Relaxed structures from a DFT study of these cases:
- solid Ir(C16H27)(C2H4)2 (C16H27 has SMILES Cc1c(C(C)C)c(C(C)C)[c-](C)c1C(C)C); molecular crystal, 4 formula units per primitive cell, hypothetical packing copied from the Rh analogue
- gaseous Ir(C16H27)(C2H4)2 (C16H27 has SMILES Cc1c(C(C)C)c(C(C)C)[c-](C)c1C(C)C); 4 formula units per primitive cell, hypothetical packing copied from the Rh analogue

They can include metastable forms, forms that only their symmetry keeps from distorting, and reference structures, such as a clean host or a free molecule. Many lattices were held, and may come from another functional.

The crystal (Ir(C16H27)(C2H4)2), relaxed in rev-vdW-DF2 with the lattice free:
{"group": "P2_1/c", "cell": {"a": 9.044, "b": 16.256, "c": 14.835, "beta": 121.48}, "sites": [["C", "4e", 0.0261, 0.1431, 0.8706], ["C", "4e", 0.0308, 0.6069, 0.5564], ["C", "4e", 0.0376, 0.1621, 0.2123], ["C", "4e", 0.056, 0.6811, 0.0889], ["C", "4e", 0.0633, 0.0737, 0.8149], ["C", "4e", 0.1036, 0.2354, 0.1912], ["C", "4e", 0.1234, 0.2099, 0.4454], ["C", "4e", 0.1661, 0.2071, 0.9292], ["C", "4e", 0.2017, 0.011, 0.4712], ["C", "4e", 0.2806, 0.0777, 0.6452], ["C", "4e", 0.2812, 0.1641, 0.5057], ["C", "4e", 0.3083, 0.0785, 0.5514], ["C", "4e", 0.3522, 0.2003, 0.982], ["C", "4e", 0.39, 0.6958, 0.9025], ["C", "4e", 0.3974, 0.1118, 0.3239], ["C", "4e", 0.414, 0.6216, 0.5333], ["C", "4e", 0.4228, 0.2188, 0.5265], ["C", "4e", 0.4555, 0.1217, 0.0033], ["C", "4e", 0.4577, 0.5983, 0.3791], ["C", "4e", 0.4702, 0.1915, 0.3273], ["H", "4e", 0.0344, 0.2063, 0.6782], ["H", "4e", 0.0505, 0.1028, 0.1821], ["H", "4e", 0.0603, 0.5475, 0.7481], ["H", "4e", 0.062, 0.0177, 0.4397], ["H", "4e", 0.07, 0.655, 0.521], ["H", "4e", 0.0767, 0.6843, 0.0218], ["H", "4e", 0.0767, 0.0721, 0.0087], ["H", "4e", 0.0782, 0.6658, 0.2819], ["H", "4e", 0.08, 0.6174, 0.1178], ["H", "4e", 0.0858, 0.6773, 0.6926], ["H", "4e", 0.1358, 0.0227, 0.869], ["H", "4e", 0.1362, 0.0957, 0.7791], ["H", "4e", 0.141, 0.5644, 0.6007], ["H", "4e", 0.1438, 0.0901, 0.6183], ["H", "4e", 0.1562, 0.7198, 0.1521], ["H", "4e", 0.1682, 0.2302, 0.1461], ["H", "4e", 0.2214, 0.0129, 0.404], ["H", "4e", 0.2405, 0.5499, 0.0092], ["H", "4e", 0.3017, 0.7404, 0.9056], ["H", "4e", 0.3066, 0.6651, 0.4886], ["H", "4e", 0.3156, 0.0172, 0.6847], ["H", "4e", 0.3207, 0.0803, 0.2476], ["H", "4e", 0.3558, 0.56, 0.522], ["H", "4e", 0.357, 0.6925, 0.8195], ["H", "4e", 0.3596, 0.1251, 0.7041], ["H", "4e", 0.3612, 0.6351, 0.9227], ["H", "4e", 0.3616, 0.0728, 0.9583], ["H", "4e", 0.3647, 0.6456, 0.3274], ["H", "4e", 0.3866, 0.5398, 0.363], ["H", "4e", 0.4052, 0.7085, 0.1029], ["H", "4e", 0.4454, 0.0912, 0.144], ["H", "4e", 0.4462, 0.0633, 0.5833], ["H", "4e", 0.449, 0.219, 0.2539], ["H", "4e", 0.4688, 0.0692, 0.3902], ["H", "4e", 0.4785, 0.6378, 0.6175], ["Ir", "4e", 0.262, 0.2031, 0.3539]]}

A free molecule (20 C, 35 H and 1 Ir atoms), relaxed in rev-vdW-DF2:
56
pbc="F F F"
H 0.143 -1.81 -3.578
H 1.79 -2.347 -4.008
H 0.956 -3.062 -2.608
H 3.078 -2.393 -1.188
H 3.494 -0.671 -1.054
H 3.798 -1.563 -2.578
H -3.054 0.282 2.499
H -1.349 0.411 2.993
H -2.397 -0.87 3.666
H -3.635 -1.264 0.542
H -2.669 -2.738 0.296
H -3.542 -2.49 1.832
H -4.004 2.086 -1.142
H -3.309 0.524 -1.647
H -2.525 2.048 -2.125
H -1.319 2.886 1.411
H -2.825 3.489 0.654
H -1.304 3.487 -0.261
H 1.565 -3.085 -0.093
H -0.146 -3.543 -0.235
H 0.506 -3.007 1.324
H 1.225 1.855 -2.468
H -0.239 2.663 -1.884
H -0.355 1.445 -3.171
H 1.867 -0.143 -2.889
H -1.112 -2.037 2.111
H -2.879 1.063 0.754
H 3.467 -0.255 1.886
H 2.242 -1.606 2.002
H 0.75 -0.133 3.378
H 1.955 1.234 3.222
H 2.913 1.931 -0.725
H 3.557 1.662 0.964
H 1.613 2.938 1.911
H 0.96 3.182 0.222
C 1.115 -2.126 -3.166
C 3.1 -1.438 -1.735
C -2.155 -0.298 2.756
C -2.966 -1.984 1.041
C -3.061 1.542 -1.309
C -1.896 2.923 0.476
C 0.552 -2.83 0.239
C 0.161 1.701 -2.229
C 1.713 -1.036 -2.258
C -1.739 -1.264 1.633
C -2.23 1.509 -0.012
C 2.413 -0.524 2.004
C 1.543 0.322 2.775
C 2.672 1.826 0.339
C 1.559 2.555 0.888
C 0.181 -1.422 -0.115
C -0.019 0.623 -1.2
C 0.714 -0.633 -1.196
C -0.897 -0.68 0.52
C -1.051 0.568 -0.168
Ir 1.072 0.491 0.702

A free molecule (20 C, 35 H and 1 Ir atoms), relaxed in rev-vdW-DF2:
56
pbc="F F F"
H 2.936 2.812 2.878
H 3.097 2.485 1.136
H 1.608 3.229 1.763
H 3.615 -0.054 1.774
H 2.391 -0.938 2.71
H 3.367 0.351 3.484
H -1.93 -0.392 -3.267
H -0.818 -1.679 -2.75
H -0.612 -0.887 -4.34
H -1.137 2.098 -3.065
H 0.6 2.432 -2.882
H -0.01 1.673 -4.376
H -4.03 2.292 -0.766
H -2.372 2.909 -0.542
H -3.231 2.135 0.811
H -3.106 -1.367 -0.755
H -4.474 -0.217 -0.701
H -3.518 -0.54 0.763
H 3.423 0.468 -0.167
H 2.829 1.515 -1.472
H 2.818 -0.249 -1.669
H -0.863 0.521 3.199
H -2.357 0.444 2.25
H -1.523 1.998 2.468
H 1.111 1.162 3.069
H 1.093 -0.008 -2.934
H -2.499 0.755 -1.823
H -0.785 -3.857 0.569
H -2.138 -2.66 0.851
H -0.893 -1.718 2.813
H 0.432 -2.953 2.564
H 1.463 -2.212 -1.901
H 0.42 -3.565 -1.25
H 1.727 -3.537 0.893
H 2.797 -2.211 0.226
C 2.389 2.484 1.979
C 2.85 0.05 2.559
C -0.881 -0.721 -3.284
C -0.129 1.711 -3.282
C -3.064 2.095 -0.275
C -3.456 -0.416 -0.329
C 2.654 0.562 -0.942
C -1.367 0.917 2.306
C 1.779 1.087 2.193
C 0.071 0.314 -2.664
C -2.515 0.728 -0.724
C -1.072 -2.875 0.962
C -0.36 -2.356 2.1
C 1.049 -2.702 -1.013
C 1.809 -2.683 0.21
C 1.271 0.52 -0.36
C -0.558 0.673 1.067
C 0.898 0.714 1.021
C 0.051 0.411 -1.155
C -1.075 0.549 -0.283
Ir 0.223 -1.297 0.355
